Relaxed surfaces of ZrNb2W (Fm-3m)

Miller indices refer to the conventional cell with roughly a = 6.6 Å. A slab's termination, or an adsorbate's site, needn't be the most stable one. Unless it was free, the lattice is the bulk crystal's, which may come from another functional.

A (110) slab (14 Nb, 7 W and 7 Zr atoms), relaxed in PBEsol:
28
Lattice="4.6441 0 0 0 6.5678 0 0 0 28.9324" pbc="T T F"
Zr 0 0 7.363
Nb 2.322 1.694 7.586
Nb 2.322 4.873 7.586
W 0 3.284 7.757
W 2.322 0 9.751
Nb 0 1.625 9.801
Nb 0 4.943 9.801
Zr 2.322 3.284 9.886
Zr 0 0 12.149
Nb 2.322 1.633 12.149
Nb 2.322 4.935 12.149
W 0 3.284 12.169
W 2.322 0 14.466
Nb 0 1.652 14.466
Zr 2.322 3.284 14.466
Nb 0 4.916 14.466
Zr 0 0 16.783
Nb 2.322 1.633 16.783
W 0 3.284 16.763
Nb 2.322 4.935 16.783
Zr 2.322 3.284 19.047
Nb 0 1.625 19.132
Nb 0 4.943 19.132
W 2.322 0 19.181
W 0 3.284 21.176
Nb 2.322 1.694 21.346
Nb 2.322 4.873 21.346
Zr 0 0 21.569

A (111) slab (16 Nb, 8 W and 8 Zr atoms), relaxed in PBEsol:
32
Lattice="4.6441 0 0 0 8.0439 0 0 0 30.1677" pbc="T T F"
Zr 0 0.087 7.671
Nb 0 2.747 8.607
Nb 2.322 6.635 8.619
W 2.322 1.266 9.433
W 0 5.462 9.502
Nb 2.322 3.995 10.187
Nb 0 0.032 10.39
Zr 0 2.695 11.279
Zr 2.322 6.694 11.375
Nb 2.322 1.382 12.224
Nb 0 5.341 12.248
W 0 0.008 13.189
W 2.322 4.027 13.165
Nb 0 2.694 14.111
Nb 2.322 6.696 14.162
Zr 2.322 1.351 15.074
Zr 0 5.352 15.094
Nb 0 0.007 16.006
Nb 2.322 4.009 16.057
W 0 2.676 17.003
W 2.322 6.695 16.979
Nb 2.322 1.363 17.919
Nb 0 5.321 17.944
Zr 0 0.01 18.793
Zr 2.322 4.008 18.889
Nb 2.322 6.671 19.778
Nb 0 2.708 19.981
W 2.322 1.241 20.666
W 0 5.437 20.734
Nb 0 0.068 21.549
Nb 2.322 3.956 21.561
Zr 2.322 6.616 22.497

A (331) slab (28 Nb, 14 W and 14 Zr atoms), relaxed in PBEsol:
56
Lattice="4.6441 0 0 0 20.2433 0 0 0 25.5473" pbc="T T F"
Zr 0 0.049 7.714
Nb 2.322 18.529 8.045
Nb 0 8.521 8.158
W 2.322 6.932 8.509
W 0 17.1 8.528
Nb 0 5.444 8.669
Nb 2.322 15.447 8.724
Zr 2.322 3.636 8.817
Zr 0 13.782 8.845
Nb 2.322 12.191 9.405
Nb 0 2.144 9.465
W 2.322 0.499 9.756
W 0 10.658 9.863
Nb 2.322 9.096 10.08
Nb 0 19.168 10.216
Zr 0 7.468 10.615
Zr 2.322 17.578 10.59
Nb 2.322 5.839 10.839
Nb 0 15.913 10.881
W 0 4.246 11.191
W 2.322 14.307 11.195
Nb 2.322 2.646 11.608
Nb 0 12.737 11.609
Zr 0 1.075 12.048
Zr 2.322 11.165 12.091
Nb 0 9.593 12.42
Nb 2.322 19.756 12.45
W 2.322 7.991 12.774
W 0 18.112 12.774
Nb 0 6.389 13.127
Nb 2.322 16.469 13.097
Zr 2.322 4.817 13.456
Zr 0 14.906 13.5
Nb 0 3.245 13.939
Nb 2.322 13.336 13.94
W 2.322 1.674 14.352
W 0 11.735 14.356
Nb 0 0.068 14.667
Nb 2.322 10.143 14.708
Zr 0 8.514 14.932
Zr 2.322 18.647 14.957
Nb 0 17.057 15.331
Nb 2.322 6.885 15.467
W 0 5.323 15.684
W 2.322 15.483 15.792
Nb 2.322 3.791 16.142
Nb 0 13.837 16.082
Zr 0 2.199 16.703
Zr 2.322 12.346 16.73
Nb 2.322 0.535 16.824
Nb 0 10.538 16.878
W 2.322 9.05 17.038
W 0 19.125 17.02
Nb 0 7.461 17.39
Nb 2.322 17.696 17.502
Zr 0 15.933 17.834

A (100) slab (10 Nb, 5 W and 5 Zr atoms), relaxed in PBEsol with the first 8 atoms held:
20
Lattice="4.6441 0 0 0 4.6441 0 0 0 29.7775" pbc="T T F"
W 0 0 12.426
Zr 2.322 2.322 12.426
Nb 2.322 0 14.068
Nb 0 2.322 14.068
Zr 0 0 15.71
W 2.322 2.322 15.71
Nb 2.322 0 17.352
Nb 0 2.322 17.352
Nb 2.322 0 7.656
Nb 0 2.322 7.656
Zr 0 0 9.088
W 2.322 2.322 9.123
Nb 2.322 0 10.739
Nb 0 2.322 10.739
W 0 0 19.045
Zr 2.322 2.322 18.99
Nb 2.322 0 20.67
Nb 0 2.322 20.67
W 2.322 2.322 21.97
Zr 0 0 22.355

A (210) slab (28 Nb, 14 W and 14 Zr atoms), relaxed in PBEsol:
56
Lattice="6.5678 0 0 0 14.686 0 0 0 25.2802" pbc="T T F"
Nb 1.623 2.188 7.796
Nb 4.945 2.188 7.796
Zr 0 14.644 8.136
Zr 3.284 7.626 8.305
W 3.284 0.105 8.463
W 0 7.238 8.59
Nb 1.64 5.248 8.96
Nb 4.928 5.248 8.96
Nb 1.728 12.547 9.014
Nb 4.84 12.547 9.014
Zr 0 10.286 9.422
W 0 2.927 9.73
Zr 3.284 3.024 9.734
W 3.284 10.419 9.826
Nb 1.625 8.09 10.449
Nb 4.943 8.09 10.449
Nb 1.642 0.736 10.462
Nb 4.926 0.736 10.462
W 3.284 5.93 11.09
W 0 13.186 11.113
Zr 3.284 13.223 11.245
Zr 0 5.902 11.251
Nb 1.633 11.024 11.823
Nb 4.935 11.024 11.823
Nb 1.626 3.7 11.915
Nb 4.941 3.7 11.915
Zr 0 1.469 12.64
W 3.284 1.469 12.64
W 0 8.812 12.64
Zr 3.284 8.812 12.64
Nb 1.626 13.923 13.365
Nb 4.941 13.923 13.365
Nb 1.633 6.599 13.457
Nb 4.935 6.599 13.457
Zr 3.284 4.4 14.035
Zr 0 11.721 14.029
W 0 4.437 14.167
W 3.284 11.693 14.191
Nb 1.642 2.201 14.818
Nb 4.926 2.201 14.818
Nb 1.625 9.533 14.831
Nb 4.943 9.533 14.831
W 0 0.01 15.55
W 3.284 7.204 15.454
Zr 3.284 14.599 15.546
Zr 0 7.337 15.858
Nb 1.728 5.076 16.266
Nb 4.84 5.076 16.266
Nb 1.64 12.375 16.32
Nb 4.928 12.375 16.32
W 0 10.385 16.69
W 3.284 2.832 16.817
Zr 3.284 9.997 16.975
Zr 0 2.98 17.145
Nb 1.623 0.749 17.484
Nb 4.945 0.749 17.484
